Relaxed structures: amorphous Si63Al37 oxynitride with 45% N

A learned potential made each cell by melting and quenching, and DFT then relaxed it at 0 K.

A cell of the glass, with its volume free (Al15N27O32Si25), relaxed in r2SCAN+rVV10:
99
Lattice="10.4888 0 0 0 10.4888 0 0 0 10.4888" pbc="T T T"
O 7.851 4.692 0.233
N 3.88 8.061 0.677
Al 3.13 9.753 0.778
O 6.296 7.429 0.94
O 4.295 3.031 0.967
O 0.559 7.535 0.957
O 8.488 1.016 1.074
Si 9.81 0.128 1.211
Al 2.922 4.33 1.155
Si 0.547 2.66 1.472
O 9.686 3.588 1.632
Si 4.808 6.989 1.654
Al 7.942 7.654 1.732
Si 8.272 4.29 1.751
N 4.268 5.35 1.924
O 5.772 0.46 1.961
N 3.022 0.47 2.095
O 7.051 3.185 2.122
O 1.76 3.495 2.128
Al 7.259 1.355 2.214
N 9.358 9.135 2.236
N 0.317 1.1 2.288
Si 0.29 8.134 2.419
Al 5.241 3.584 2.495
N 8.069 5.884 2.551
Si 4.491 0.719 2.941
Si 1.634 0.386 3.091
O 1.368 9.188 3.054
O 7.196 8.733 3.178
N 5.357 7.085 3.401
O 4.706 2.226 3.479
O 2.725 6.915 3.589
Si 8.454 9.692 3.643
O 7.94 0.704 3.725
Si 6.72 5.985 3.714
Al 3.989 5.721 3.762
N 0.065 7.088 3.796
O 9.434 4.367 4.083
N 5.832 4.603 4.069
Al 5.722 8.702 4.221
N 4.407 9.952 4.191
Si 9.283 6.004 4.348
Si 1.589 7.286 4.601
N 1.954 0.716 4.805
O 7.758 6.548 4.844
O 8.977 9.109 5.088
N 3.496 4.577 5.165
Si 3.145 10.072 5.334
Si 5.12 4.265 5.583
Si 9.812 3.981 5.653
O 2.06 8.574 5.653
N 0.917 3.331 5.848
O 9.94 1.127 5.856
O 1.73 6.275 5.946
N 9.849 5.668 6.027
N 6.385 8.609 6.011
Si 1 1.533 6.084
Si 2.122 4.558 6.132
O 5.344 2.782 6.212
O 8.502 3.338 6.321
Si 8.066 8.763 6.37
N 5.676 5.396 6.771
Al 8.654 1.726 6.861
N 3.806 10.185 6.865
Al 6.284 7.067 7.227
O 8.188 7.286 7.187
Al 1.833 7.595 7.238
Al 5.528 9.731 7.242
N 6.69 0.777 7.443
Si 9.595 6.429 7.453
Si 5.585 2.049 7.621
N 1.488 1.044 7.7
O 2.244 4.629 7.74
O 8.517 9.584 7.67
O 0.192 7.59 8.042
Si 3.05 0.516 8.191
Si 5.763 4.826 8.351
N 2.952 7.108 8.539
N 9.012 1.505 8.62
N 4.211 1.744 8.572
N 5.486 8.293 8.561
Si 7.899 0.291 8.694
O 6.249 3.248 8.652
O 9.383 5.455 8.718
O 6.831 5.984 8.873
Si 2.886 5.447 9.007
Al 0.23 1.143 9.178
N 4.416 4.797 9.304
Si 3.883 8.263 9.391
N 3.118 9.825 9.455
Al 4.581 3.023 9.779
Si 8.228 5.894 9.762
Al 6.766 8.357 9.923
O 7.177 10.026 9.91
Al 10.258 8.251 9.999
N 10.475 10.04 10.246
O 2.07 5.091 10.337
N 8.501 7.505 10.303
O 0.793 2.271 10.412

A cell of the glass, with its volume free (Al15N27O34Si26), relaxed in r2SCAN+rVV10:
102
Lattice="10.7524 0 0 0 10.7524 0 0 0 10.7524" pbc="T T T"
O 9.489 5.91 0.024
N 5.735 0.682 0.234
Si 4.306 1.7 0.307
N 4.934 3.28 0.329
Al 5.392 9.531 0.305
O 1.435 2.698 0.4
N 4.724 6.089 0.413
Al 0.678 8.682 0.507
Si 6.502 3.729 0.898
O 10.287 0.966 1.231
Al 1.299 1.121 1.157
N 1.06 7.052 1.232
N 9.688 8.607 1.217
Si 7.976 8.787 1.173
O 1.763 10.098 1.233
Al 9.409 2.563 1.261
N 7.991 10.483 1.321
N 7.516 2.499 1.489
Al 10.019 6.726 1.452
O 3.407 1.152 1.586
N 2.951 4.719 1.564
Si 6.925 0.921 1.715
N 4.551 9.446 1.851
O 10.357 3.716 2.107
Si 4.382 5.707 2.143
Al 1.323 3.612 2.221
O 5.983 4.754 2.198
Si 2.06 6.196 2.166
Si 3.199 10.324 2.151
Al 9.675 10.292 2.157
O 3.419 7.032 2.573
N 7.275 8.222 2.646
O 1.396 1.819 2.842
N 9.427 6.344 3.108
Al 5.925 9.393 3.145
N 6.398 0.504 3.298
N 1.502 5.201 3.578
Si 8.059 7.109 3.652
N 10.52 10.342 3.808
N 2.624 10.393 3.798
Si 6.111 4.685 3.907
Si 1.059 0.693 4.035
N 4.436 5.308 3.993
O 6.403 3.144 4.234
Al 10.603 5.881 4.382
N 6.865 6.112 4.352
N 4.989 8.668 4.533
Si 6.206 1.527 4.616
Si 2.844 4.93 4.707
Si 3.496 9.297 4.72
Al 5.245 6.879 4.928
O 8.621 8.146 4.936
O 4.627 1.388 5.017
O 0.819 1.607 5.319
O 2.952 3.433 5.271
O 0.42 7.531 5.264
Al 10.364 9.315 5.367
O 9.936 5.054 5.751
O 2.447 5.929 5.93
O 2.768 8.508 5.87
N 7.12 1.411 6.137
Si 3.824 2.326 6.091
Si 1.725 7.326 6.265
Si 7.989 8.256 6.448
O 7.475 4.179 6.538
O 5.182 6.167 6.512
O 8.728 9.789 6.53
Al 1.012 1.066 6.945
O 5.048 3.098 6.87
Si 8.808 5.122 6.891
N 0.572 10.012 6.87
N 2.883 1.315 7.034
Si 6.652 2.892 7.033
N 6.416 8.442 7.031
Si 8.2 0.49 7.141
N 8.091 6.671 7.096
Si 6.366 6.732 7.415
O 9.439 1.426 7.602
O 1.392 7.582 7.806
Si 1.209 9.187 8.205
O 5.06 0.239 8.373
Si 3.424 0.517 8.385
N 9.323 4.499 8.365
Al 5.936 9.435 8.38
O 0.884 2.317 8.53
O 2.701 9.845 8.522
O 7.427 10.639 8.527
O 6.942 2.568 8.601
Al 9.91 2.786 8.617
O 6.071 6.305 8.932
Al 6.4 1.123 9.308
N 2.815 4.323 9.414
Si 2.093 2.864 9.599
O 4.814 8.581 9.574
O 0.498 9.217 9.64
N 3.213 1.501 9.758
Si 8.87 4.693 9.989
Si 5.665 7.163 10.226
O 9.453 3.102 10.323
O 7.33 4.618 10.595
Si 3.774 4.646 10.702
N 6.832 8.324 10.744

A cell of the glass, with its volume free (Al15N27O32Si25), relaxed in r2SCAN+rVV10:
99
Lattice="10.3912 0 0 0 10.3912 0 0 0 10.3912" pbc="T T T"
Si 4.74 8.542 0.106
O 1.886 1.753 0.188
O 7.598 3.45 0.331
Al 0.78 5.221 0.341
N 2.824 5.838 0.325
N 5.67 9.85 0.348
O 10.01 6.659 0.354
Si 5.86 1.017 0.786
Al 6.481 4.845 0.79
O 1.539 8.582 0.874
N 4.525 2.016 1.035
N 9.368 10.371 0.96
O 0.093 3.502 1.084
Si 8.595 6.532 1.064
O 4.661 7.553 1.349
Si 1.241 2.408 1.511
Si 3.874 6.161 1.644
Al 8.815 3.511 1.715
O 5.015 4.989 1.805
O 8.179 7.878 1.838
Al 0.533 9.848 1.821
O 6.89 1.088 1.998
N 8.079 5.194 2.146
O 0.724 5.662 2.144
O 2.36 3.558 2.154
Al 1.336 7.306 2.175
Si 8.444 0.646 2.312
N 1.116 1.057 2.472
Al 3.973 2.834 2.559
O 8.949 2.14 2.719
N 2.911 6.508 3.044
N 0.274 8.466 3.12
Si 8.953 8.285 3.224
Al 1.794 4.907 3.287
N 8.537 9.903 3.606
O 5.092 3.386 3.784
O 3.092 2.037 3.928
Si 1.695 1.152 4.049
Si 7.943 5.491 3.956
O 8.763 6.941 4.185
O 0.787 4.314 4.511
N 6.37 5.967 4.458
N 2.174 10 4.522
N 8.44 3.994 4.769
Si 5.35 4.682 4.811
Si 3.28 6.932 4.776
O 0.438 1.851 4.911
Al 0.903 8.755 4.914
Si 10.07 3.331 5.118
N 4.873 0.522 5.195
Al 4.464 2.269 5.218
N 3.727 5.276 5.209
O 1.781 7.312 5.271
N 4.368 8.124 5.329
Si 3.642 9.764 5.416
Al 8.515 10.175 5.418
Al 6.173 7.426 5.783
O 7.134 8.989 5.849
N 7.662 1.283 6.078
N 5.916 3.595 6.063
Al 6.231 0.118 6.246
Si 7.669 2.998 6.164
O 9.956 9.272 6.162
N 3.178 2.873 6.444
Si 2.907 4.54 6.563
O 9.54 3.214 6.7
O 1.473 5.247 6.838
N 2.951 10.224 6.967
N 6.508 6.32 7.331
Si 2.68 1.557 7.413
Al 5.853 4.57 7.638
O 9.854 7.109 7.597
O 3.843 5.178 7.811
Si 9.74 8.74 7.814
O 5.559 9.915 7.84
O 1.22 1.877 7.894
O 7.335 3.406 8.042
Si 0.632 6.004 8.046
Al 0.005 2.998 8.305
Si 3.953 10.062 8.306
N 8.426 9.505 8.643
N 3.805 1.282 8.755
O 1.641 7.099 8.778
N 0.284 4.682 9.038
Si 6.44 6.496 8.971
N 0.472 9.492 8.958
N 9.288 1.807 9.229
Al 6.719 9.715 9.192
Si 7.787 2.495 9.346
O 5.88 7.933 9.41
Si 3.758 5.07 9.489
N 3.421 8.916 9.475
Si 9.528 0.118 9.636
O 3.214 3.588 9.609
N 5.504 5.107 9.553
Si 1.74 8.518 9.571
O 6.686 1.326 9.685
Si 3.413 2.097 10.125
O 7.513 6.207 10.251

A cell of the glass, with its volume free (Al15N27O34Si26), relaxed in r2SCAN+rVV10:
102
Lattice="10.5855 0 0 0 10.5855 0 0 0 10.5855" pbc="T T T"
Si 9.032 0.729 0.118
N 3.051 3.22 0.075
Si 0.709 7.709 0.079
Si 5.679 7.807 0.414
O 5.447 2.104 0.757
N 7.123 4.663 0.759
O 1.729 6.887 0.971
O 9.999 7.963 1.013
O 6.461 9.003 1.084
Si 8.746 4.468 1.179
Si 4.079 2.792 1.343
O 0.742 2.086 1.481
O 9.055 0.273 1.643
Al 1.985 0.743 1.627
O 5.397 6.697 1.791
Si 6.048 5.074 1.928
Al 7.728 9.717 2.107
O 9.238 5.78 2.221
O 1.87 9.708 2.224
O 9.112 3.323 2.27
N 4.671 4.162 2.257
N 3.329 1.689 2.443
Si 9.7 7.409 2.524
Al 1.86 6.434 2.611
N 6.594 0.184 3.097
Al 0.015 2.604 3.118
N 8.436 8.299 3.107
N 2.12 4.755 3.215
O 3.165 7.571 3.19
O 6.942 5.182 3.362
Si 2.615 9.124 3.526
Si 3.699 4.429 3.644
N 0.404 7.085 3.609
Al 4.846 7.068 3.571
O 4.061 9.828 3.723
Al 8.793 5.027 3.83
Si 2.827 1.846 4.065
Si 5.631 9.807 4.108
Si 6.925 1.395 4.221
N 1.154 1.519 4.231
O 6.473 2.899 4.258
O 10.223 4.087 4.317
N 6.026 8.166 4.332
O 3.684 3.117 4.623
Si 7.725 7.83 4.593
N 4.555 5.565 4.681
O 8.415 1.172 4.831
Al 1.209 4.807 4.793
Al 6.148 4.509 4.89
N 1.705 9.133 4.981
N 8.362 6.259 5.167
Si 0.889 7.644 5.19
N 5.951 0.307 5.521
O 3.214 0.851 5.498
O 2 6.344 5.509
Al 1.448 0.258 5.686
O 8.102 8.87 5.766
Al 7.896 10.538 5.972
O 1.624 3.796 6.16
Al 3.68 6.098 6.434
Si 4.563 0.722 6.45
O 6.269 4.261 6.592
N 10.451 7.601 6.564
Si 9.157 6.393 6.732
O 10.058 2.469 7.119
O 4.748 2.104 7.2
Si 0.494 3.71 7.26
N 10.081 5.072 7.423
N 0.921 0.261 7.524
N 4.99 6.989 7.5
N 8.475 0.389 7.61
Si 5.262 3.571 7.601
O 4.149 10.166 7.575
O 3.872 4.477 7.706
O 2.594 7.289 7.782
Si 9.998 1.069 7.89
N 7.995 6.492 7.98
Al 0.929 7.819 8.034
Si 6.515 7.245 8.192
O 6.552 9.008 8.197
Si 3.89 7.219 8.832
Si 7.522 10.268 8.771
N 1.136 3.868 8.948
Si 5.053 9.791 8.878
O 6.058 3.326 9.029
Si 10.468 5.089 9.098
N 6.074 0.503 9.261
Si 1.124 10.55 9.254
Al 2.994 4.437 9.351
O 0.407 6.632 9.367
N 1.027 8.92 9.534
N 10.365 1.119 9.635
Al 7.643 5.524 9.713
O 3.543 6.01 9.822
N 6.422 6.857 9.863
N 4.416 8.56 9.876
Si 6.335 2.025 10.031
O 8.455 9.905 10.016
N 9.311 4.773 10.217
O 2.141 0.7 10.337
O 7.938 1.921 10.366
Al 1.366 2.501 10.382

A cell of the glass, with its volume free (Al15N27O32Si25), relaxed in r2SCAN+rVV10:
99
Lattice="10.5113 0 0 0 10.5113 0 0 0 10.5113" pbc="T T T"
N 1.783 5.163 0.301
O 9.433 1.089 0.451
Al 0.02 5.51 0.54
O 10.504 7.432 0.484
Si 10.093 2.643 0.554
N 6.576 3.115 0.582
Si 7.504 4.484 0.588
Si 3.089 6.199 0.566
O 9.173 4.072 0.708
Al 4.74 3.634 0.807
O 4.219 9.419 1.19
Si 6.017 9.263 1.436
N 4.283 5.376 1.496
O 2.382 7.377 1.487
Si 0.981 8.172 1.597
N 1.361 9.806 1.594
O 7.21 5.452 1.844
O 6.515 0.208 1.858
N 0.396 2.311 1.938
Al 6.5 1.935 2.023
Al 0.036 0.515 2.102
Si 2.952 9.889 2.243
O 4.833 2.577 2.254
Al 5.747 6.211 2.435
O 0.231 5.089 2.538
N 6.291 8.016 2.607
O 3.052 0.863 2.808
O 0.186 7.792 2.947
Si 0.833 3.521 2.999
N 2.523 3.542 3.169
Al 3.315 5.162 3.157
O 7.693 1.958 3.429
Si 3.667 2.262 3.403
N 9.475 10.29 3.359
O 3.09 8.891 3.54
O 4.753 5.798 3.925
Al 0.101 6.271 3.944
O 2.175 6.334 3.936
Si 7.103 8.071 4.145
Si 8.188 0.483 4.213
Al 9.845 8.782 4.35
N 10.391 3.25 4.395
N 8.86 7.14 4.482
Si 2.595 7.781 4.59
Al 8.571 2.982 4.731
N 7.139 9.714 4.713
N 4.543 2.149 4.766
O 7.913 4.545 5.029
O 1.044 8.175 5.138
N 6.505 7.002 5.335
Si 7.915 6.085 5.548
Al 4.843 6.344 5.639
N 8.625 1.353 5.681
Si 0.624 3.913 5.696
O 0.416 5.574 5.734
O 2.172 3.573 5.806
N 3.582 7.74 5.953
Si 4.654 1.554 6.241
N 9.703 9.383 6.236
O 4.433 10.307 6.178
Al 6.242 9.958 6.291
O 4.402 4.956 6.559
Si 0.656 8.736 6.648
Si 9.187 0.324 6.887
O 6.2 1.227 6.859
Si 3.499 9.14 6.94
Si 3.227 3.964 7.013
N 1.904 9.8 7.018
O 10.29 3.725 7.112
O 8.242 5.918 7.154
N 3.822 2.391 7.468
O 6.367 8.757 7.532
Al 0.636 5.626 7.663
O 0.642 7.461 7.71
N 10.434 1.051 7.981
N 2.148 4.665 8.134
Si 9.975 2.691 8.323
Si 1.364 0.022 8.462
N 8.025 0.005 8.461
Al 6.894 1.553 8.538
O 3.911 9.173 8.463
O 8.37 2.639 8.6
Si 8.403 6.169 8.737
Si 7.233 8.97 8.88
N 8.528 7.863 9.041
Si 3.85 1.826 9.088
N 10.052 5.885 9.186
O 2.531 0.796 9.254
Si 10.244 7.775 9.276
N 0.333 9.421 9.321
O 5.343 1.246 9.358
Al 9.518 0.147 9.496
N 0.461 3.05 9.668
Si 2.028 3.95 9.676
O 7.395 5.342 9.693
O 3.819 6.99 9.904
Al 4.476 8.577 9.932
N 3.462 3.113 10.111
N 6.253 8.884 10.287

A cell of the glass, with its volume free (Al15N27O34Si26), relaxed in r2SCAN+rVV10:
102
Lattice="10.7318 0 0 0 10.7318 0 0 0 10.7318" pbc="T T T"
N 1.889 6.637 0.022
Si 3.598 1.248 0.127
N 4.806 7.365 0.148
Al 4.809 9.279 0.116
N 7.898 5.989 0.277
O 9.251 9.824 0.315
Si 9.045 0.738 0.435
N 7.443 1.326 0.461
O 10.468 4.87 0.61
Si 5.269 3.909 0.671
O 4.067 5.039 0.808
Si 9.414 6.022 0.851
N 10.117 7.389 1.389
Si 4.163 6.561 1.544
Al 1.318 7.627 1.475
Si 9.057 8.707 1.461
O 7.47 8.233 1.587
N 3.501 1.199 1.827
O 1.284 9.274 1.994
N 4.816 9.334 2.003
O 9.189 0.844 2.115
Si 7.533 1.413 2.191
O 5.74 3.804 2.198
O 2.786 6.854 2.482
Si 4.632 0.134 2.615
O 5.29 6.645 2.7
Al 6.047 8.243 2.832
N 6.16 0.84 3.024
O 1.134 1.305 2.996
O 9.492 9.306 2.969
Al 0.479 10.412 2.978
N 7.994 2.804 3.074
Si 2.674 1.69 3.236
Si 6.789 3.947 3.435
O 10.542 3.763 3.63
O 7.44 5.391 3.713
N 2.767 3.352 3.894
Al 1.262 4.487 4.113
Si 9.284 2.925 4.186
N 3.728 0.634 4.264
N 7.002 8.62 4.335
Si 8.702 8.673 4.276
Al 2.88 6.938 4.389
N 1.196 6.221 4.623
O 9.393 7.214 4.589
Al 5.541 1.296 4.697
Si 4.095 4.029 4.697
N 5.66 3.295 4.757
O 0.768 10.28 4.811
O 3.166 8.523 4.911
Al 8.435 5.66 5.21
N 9.763 1.693 5.361
N 8.48 3.824 5.432
N 3.731 5.483 5.39
Al 2.723 10.083 5.422
N 8.872 9.787 5.508
Si 10.194 0.096 5.719
Si 0.042 6.856 5.66
Si 7.124 9.568 5.782
N 6.308 0.297 6.02
Al 6.68 3.874 6.413
O 7.061 5.782 6.381
N 9.832 5.805 6.501
Si 9.09 2.712 6.608
O 0.407 8.156 6.584
Si 4.178 5.535 7.107
O 4.886 7.029 7.115
O 5.147 4.223 7.244
N 7.061 8.519 7.173
O 2.748 10.381 7.163
N 7.587 2.489 7.325
Si 6.464 6.963 7.348
O 10.586 10.652 7.29
Si 6.77 1.047 7.497
O 10.33 3.313 7.536
Si 10 4.917 7.879
Si 10.679 9.098 7.852
O 7.839 0.063 8.298
O 5.539 1.368 8.438
N 3.342 5.595 8.573
O 9.308 8.628 8.593
Si 7.776 9.212 8.566
O 8.592 4.688 8.655
Si 2.489 10.122 8.746
O 0.246 5.675 8.89
O 6.694 6.402 8.917
O 1.138 9.187 8.923
O 3.546 9.011 9.453
Al 3.302 7.131 9.64
Al 3.357 4.124 9.664
Si 7.431 5.046 9.665
N 2.351 0.807 9.758
Al 0.989 2.045 9.895
O 6.821 8.902 9.857
Al 6.064 1.888 10.019
N 1.662 3.69 10.074
N 6.455 3.845 10.206
O 10.173 1.477 10.315
Si 1.003 5.247 10.274
N 4.328 2.752 10.529
O 4.91 0.29 10.604
Al 6.692 7.365 10.717
